Relaxed structures from a DFT study of the gas-phase oxidative addition RhCl(PF3)2 + N2H4 → Rh(NH2)2Cl(PF3)2

They can include metastable forms and fragments. Learned potentials proposed many of the starting structures.

A free molecule (1 Cl, 6 F, 4 H, 2 N, 2 P and 1 Rh atoms, triplet), relaxed in ωB97X-D3(BJ):
16
pbc="F F F"
Rh 0.254 -0.547 -0.305
Cl 0.115 -2.724 0.643
F 1.244 1.359 -2.742
P 0.509 1.328 -1.372
F -0.773 2.114 -1.776
F 1.296 2.466 -0.658
F -1.305 1.499 1.972
P -0.902 0.01 1.684
F -0.203 -0.31 3.033
F -2.281 -0.66 1.93
N -1.332 -0.987 -1.333
H -1.918 -0.397 -1.907
H -1.738 -1.903 -1.183
N 2.03 -0.417 0.466
H 2.355 -1.209 1.009
H 2.65 0.377 0.539
